Relaxed structures from a DFT study of an O vacancy in a stack of amorphous SiO2 between W(110) electrodes with 1.8 more O per nm²

They can include metastable forms and reference structures, such as a clean host or a free molecule. Learned potentials proposed many of the starting structures, and made any amorphous part.

A periodic cell (O87Si42W80), relaxed in HSE06:
209
Lattice="10.3903 0 0 -0.9665 10.9352 0 -0.2517 0.1854 28.5245" pbc="T T T"
W 7.142 3.396 0.026
W 4.334 6.799 0.023
W 1.357 10.173 0.025
W 4.729 1.213 0.07
W 9.806 2.623 0.071
W 1.876 4.666 0.106
W 6.996 6.105 0.104
W 1.531 7.49 0.094
W 9.418 8.009 0.114
W 4.061 9.527 0.093
W 9.154 10.756 0.058
W 3.515 0.3 2.216
W 0.885 0.934 2.229
W 8.612 1.642 2.183
W 5.96 2.354 2.232
W 3.317 3.012 2.234
W 0.638 3.661 2.219
W 8.389 4.357 2.224
W 5.707 5.062 2.22
W 3.073 5.756 2.229
W 8.149 7.073 2.206
W 5.473 7.804 2.232
W 2.824 8.503 2.235
W 7.885 9.826 2.199
W 0.417 6.395 2.25
W 0.171 9.147 2.254
W 5.236 10.551 2.26
W 7.167 3.348 4.448
W 9.587 5.404 4.432
W 4.259 6.781 4.445
W 6.693 8.817 4.442
W 7.401 0.625 4.468
W 4.751 1.304 4.474
W 2.101 1.982 4.452
W 9.823 2.657 4.478
W 4.495 4.043 4.472
W 1.853 4.712 4.461
W 6.924 6.076 4.463
W 1.621 7.447 4.465
W 9.35 8.145 4.46
W 4.012 9.524 4.474
W 1.368 10.192 4.469
W 9.104 10.874 4.454
W 3.553 0.266 6.725
W 0.883 0.95 6.72
W 8.622 1.655 6.713
W 3.305 3.008 6.706
W 0.64 3.69 6.655
W 8.366 4.37 6.697
W 5.712 5.064 6.674
W 3.03 5.749 6.731
W 0.397 6.407 6.687
W 8.138 7.129 6.655
W 5.453 7.8 6.658
W 2.813 8.477 6.682
W 0.19 9.121 6.701
W 7.919 9.885 6.674
W 5.237 10.545 6.728
W 5.956 2.332 6.753
W 4.227 6.858 8.734
W 1.997 1.979 8.819
W 7.171 3.389 8.826
W 9.621 5.374 8.776
W 6.951 6.143 8.839
W 6.696 8.803 8.79
W 9.776 2.687 8.911
W 1.839 4.723 8.866
W 9.352 8.14 8.866
W 4.086 9.476 8.929
W 1.448 10.11 8.853
W 9.121 10.778 8.869
W 4.723 1.319 9.027
W 4.447 3.996 9.015
W 7.388 0.612 9.064
W 1.603 7.468 9.206
O 2.989 0.681 10.028
O 0.423 1.477 10.327
O 6.184 4.612 10.252
O 8.213 2.451 10.438
O 3.17 4.763 10.586
O 4.516 2.664 10.702
Si 7.566 7.819 10.912
Si 6.018 9.886 10.925
O 1.397 7.38 11.118
O 9.198 7.598 11.276
O 4.392 9.646 11.419
Si 6.894 5.55 11.46
Si 3.443 3.509 11.607
Si 0.751 1.902 11.898
O 2.093 2.749 11.983
Si 8.381 2.999 11.995
O 6.903 8.905 11.995
O 8.011 4.565 12.107
Si 0.181 7.596 12.158
O 9.918 2.806 12.412
O 5.734 5.922 12.519
O 0.892 0.636 12.848
O 0.209 9.041 12.833
Si 3.873 10.02 12.922
O 7.445 2.189 12.995
O 4.032 4.005 13.017
O 2.347 10.505 12.96
O 5.729 0.333 13.359
O 0.218 6.542 13.416
Si 0.821 10.377 13.439
Si 4.89 5.196 13.68
O 4.147 8.808 13.939
Si 6.852 1.18 14.088
O 3.972 6.244 14.454
O 8.015 0.217 14.669
O 5.908 4.578 14.734
O 1.99 7.774 14.941
Si 0.605 6.945 14.953
Si 3.591 7.714 14.97
O 0.687 10.369 15.046
O 6.149 2 15.289
O -0.463 7.991 15.551
Si 6.188 3.504 15.875
O 0.726 5.733 15.989
Si -0.121 9.464 16.124
Si 7.526 10.968 16.203
O 7.712 3.831 16.302
O 8.838 10.101 16.392
O 4.132 8.011 16.452
O 8.794 1.47 16.803
O -0.037 3.47 16.828
O 5.079 3.629 17.043
O 6.357 10.26 17.04
Si 8.841 3.017 17.118
O 2.488 4.318 17.243
Si 0.92 4.707 17.211
O 0.741 9.377 17.476
O 5.073 0.397 17.973
Si 3.779 3.726 18.008
Si 4.307 8.229 18.055
Si 5.352 10.318 18.285
O 3.362 2.278 18.573
O 8.441 3.199 18.641
O 5.2 6.966 18.557
O 0.43 5.239 18.672
O 2.809 8.306 18.733
Si 1.499 9.274 18.887
Si 4.044 0.933 19.114
O 4.175 4.665 19.26
O 1.953 10.75 19.371
Si 5.299 5.761 19.632
O 6.098 10.976 19.6
O 6.749 5.036 19.66
Si 7.817 3.849 19.952
O 0.471 8.725 20.002
Si 0.21 4.986 20.267
O 4.918 1.204 20.456
Si 6.512 1.101 20.726
O 7.116 2.608 20.709
O 9.114 4.474 20.683
O 1.349 3.942 20.775
O 0.388 6.358 21.064
O 4.961 6.412 21.055
Si 0.271 7.918 21.389
O 9.227 8.252 22.064
O 4.082 8.744 22.067
O 6.869 0.505 22.183
Si 1.953 3.638 22.246
O 2.862 2.299 22.337
Si 5.074 7.463 22.261
O 6.627 7.858 22.406
O 1.472 8.25 22.406
O 2.347 10.69 22.591
O 2.87 4.87 22.716
O 9.255 1.496 22.818
Si 2.719 9.152 22.868
Si 7.984 8.416 23.082
O 0.685 3.425 23.24
Si 8.06 0.487 23.265
Si 2.804 1.059 23.387
O 7.726 9.96 23.425
O 4.534 6.727 23.578
O 1.232 0.932 23.824
Si 0.055 2.045 23.788
Si 3.746 5.383 23.959
O 4.877 4.314 24.391
O 2.935 8.913 24.444
O 8.308 7.66 24.479
O 7.523 0.984 24.723
O 3.721 1.227 24.712
O 7.343 3.583 24.944
O 9.705 2.346 25.206
O 2.76 5.686 25.177
Si 6.081 4.455 25.449
Si 8.114 2.283 25.489
O 6.579 5.997 25.549
Si 7.918 6.865 25.818
Si 2.531 8.854 25.988
Si 3.374 1.015 26.321
O 1.541 7.59 26.341
O 1.789 10.285 26.344
O 9.126 5.943 26.374
O 1.92 1.845 26.452
Si 2.126 5.97 26.635
O 5.578 3.919 26.886
O 3.877 8.55 26.874
O 7.927 2.291 27.134
O 7.545 7.855 27.111
O 7.285 10.571 27.389
W 9.401 5.512 28.245
W 1.79 2.163 28.301
W 7.086 0.814 28.519
W 4.272 4.333 28.521
W 6.457 9.077 28.518

A periodic cell (O87Si42W80), relaxed in HSE06:
209
Lattice="10.3903 0 0 -0.9665 10.9352 0 -0.2517 0.1854 28.5245" pbc="T T T"
W 7.144 3.399 0.027
W 4.337 6.801 0.023
W 1.359 10.174 0.024
W 4.731 1.215 0.069
W 9.809 2.625 0.072
W 1.878 4.667 0.104
W 6.997 6.107 0.104
W 1.533 7.493 0.093
W 9.42 8.011 0.114
W 4.063 9.529 0.093
W 9.156 10.758 0.058
W 3.517 0.302 2.216
W 0.888 0.935 2.229
W 8.615 1.644 2.183
W 5.962 2.356 2.232
W 3.319 3.014 2.234
W 0.64 3.663 2.219
W 8.391 4.359 2.224
W 5.709 5.064 2.22
W 3.075 5.758 2.228
W 0.42 6.397 2.25
W 8.151 7.075 2.206
W 5.476 7.806 2.232
W 2.827 8.504 2.235
W 7.887 9.828 2.199
W 0.173 9.148 2.253
W 5.238 10.553 2.259
W 7.17 3.35 4.448
W 9.59 5.406 4.432
W 4.261 6.782 4.444
W 6.695 8.818 4.442
W 7.403 0.627 4.468
W 4.753 1.306 4.474
W 2.103 1.983 4.452
W 9.825 2.658 4.478
W 4.497 4.044 4.472
W 1.855 4.713 4.461
W 6.927 6.078 4.463
W 1.624 7.448 4.465
W 9.352 8.147 4.46
W 4.015 9.526 4.474
W 1.37 10.194 4.469
W 9.106 10.876 4.454
W 3.556 0.268 6.725
W 0.885 0.952 6.72
W 8.624 1.657 6.713
W 3.307 3.01 6.707
W 0.642 3.692 6.655
W 8.368 4.372 6.697
W 5.714 5.065 6.674
W 3.032 5.751 6.731
W 0.399 6.409 6.687
W 8.141 7.13 6.654
W 5.455 7.802 6.657
W 2.816 8.479 6.681
W 0.193 9.123 6.701
W 7.921 9.886 6.674
W 5.24 10.547 6.728
W 5.958 2.334 6.753
W 4.229 6.86 8.733
W 1.998 1.981 8.818
W 7.172 3.391 8.826
W 9.623 5.375 8.777
W 6.952 6.143 8.837
W 6.698 8.803 8.79
W 9.778 2.688 8.912
W 1.841 4.725 8.867
W 9.353 8.141 8.867
W 4.089 9.48 8.929
W 1.451 10.112 8.854
W 9.124 10.779 8.869
W 4.725 1.32 9.028
W 4.447 3.999 9.017
W 7.391 0.614 9.065
W 1.606 7.471 9.205
O 2.99 0.684 10.028
O 0.424 1.477 10.327
O 6.184 4.613 10.252
O 8.211 2.447 10.437
O 3.167 4.764 10.587
O 4.515 2.668 10.705
Si 7.566 7.813 10.911
Si 6.025 9.885 10.925
O 1.4 7.389 11.118
O 9.201 7.588 11.265
O 4.4 9.655 11.421
Si 6.893 5.546 11.462
Si 3.44 3.511 11.609
Si 0.75 1.9 11.9
O 2.095 2.742 11.986
Si 8.377 2.988 11.997
O 6.908 8.9 11.995
O 8 4.552 12.114
Si 0.179 7.594 12.155
O 9.917 2.805 12.41
O 5.732 5.923 12.517
O 0.181 9.035 12.838
O 0.885 0.633 12.85
Si 3.864 10.021 12.919
O 2.33 10.479 12.938
O 7.451 2.164 12.994
O 4.021 4.015 13.02
O 5.684 0.354 13.375
O 0.221 6.536 13.409
Si 0.81 10.368 13.435
Si 4.895 5.194 13.683
O 4.149 8.807 13.93
Si 6.843 1.165 14.091
O 3.999 6.244 14.479
O 7.982 0.165 14.656
O 5.922 4.558 14.719
Si 0.612 6.937 14.946
O 1.998 7.762 14.932
Si 3.6 7.718 14.971
O 0.69 10.361 15.045
O 6.177 1.995 15.307
O -0.454 7.98 15.551
Si 6.196 3.504 15.879
O 0.73 5.721 15.977
Si -0.12 9.456 16.122
Si 7.528 10.959 16.184
O 7.711 3.85 16.327
O 8.834 10.086 16.381
O 4.133 8.037 16.451
O 8.825 1.482 16.713
O -0.04 3.48 16.862
O 5.074 3.631 17.034
Si 8.84 3.009 17.117
O 6.373 10.286 17.065
O 2.489 4.321 17.245
Si 0.924 4.716 17.216
O 0.738 9.373 17.477
O 5.075 0.4 17.985
Si 3.781 3.727 18.007
Si 4.313 8.237 18.056
Si 5.357 10.326 18.3
O 5.203 6.964 18.543
O 3.363 2.281 18.576
O 8.41 3.113 18.643
O 0.441 5.267 18.672
O 2.814 8.31 18.732
Si 1.5 9.272 18.888
Si 4.041 0.934 19.12
O 4.179 4.667 19.256
O 1.947 10.751 19.37
O 6.757 5.023 19.629
Si 5.31 5.759 19.618
O 6.094 10.981 19.62
Si 7.811 3.825 19.937
O 0.478 8.715 20.004
Si 0.211 4.989 20.262
O 4.908 1.203 20.467
O 9.115 4.457 20.647
Si 6.501 1.104 20.744
O 7.099 2.614 20.733
O 1.351 3.946 20.769
O 4.986 6.413 21.043
O 0.37 6.352 21.079
Si 0.269 7.916 21.394
O 9.227 8.261 22.067
O 4.078 8.739 22.058
O 6.857 0.505 22.2
Si 1.952 3.637 22.24
O 2.857 2.296 22.331
Si 5.077 7.464 22.252
O 6.626 7.873 22.407
O 1.471 8.243 22.411
O 2.341 10.685 22.59
O 2.871 4.867 22.713
O 9.247 1.502 22.82
Si 2.719 9.148 22.866
Si 7.984 8.425 23.085
O 0.682 3.427 23.233
Si 8.056 0.49 23.274
Si 2.799 1.057 23.383
O 7.73 9.968 23.433
O 4.537 6.723 23.566
O 1.227 0.933 23.82
Si 0.051 2.048 23.786
Si 3.747 5.383 23.955
O 4.876 4.315 24.392
O 2.943 8.914 24.443
O 8.307 7.663 24.48
O 7.523 0.988 24.733
O 3.717 1.228 24.708
O 7.344 3.588 24.946
O 9.706 2.352 25.205
O 2.761 5.692 25.173
Si 6.081 4.458 25.449
Si 8.116 2.289 25.491
O 6.577 6.001 25.548
Si 7.917 6.868 25.819
Si 2.534 8.855 25.985
Si 3.374 1.016 26.317
O 1.543 7.592 26.34
O 1.791 10.285 26.341
O 9.124 5.945 26.373
O 1.92 1.846 26.451
Si 2.128 5.971 26.632
O 5.579 3.921 26.887
O 3.879 8.552 26.874
O 7.93 2.296 27.137
O 7.545 7.857 27.112
O 7.287 10.574 27.389
W 9.404 5.514 28.245
W 1.792 2.164 28.299
W 7.088 0.816 28.52
W 4.274 4.335 28.521
W 6.46 9.079 28.519
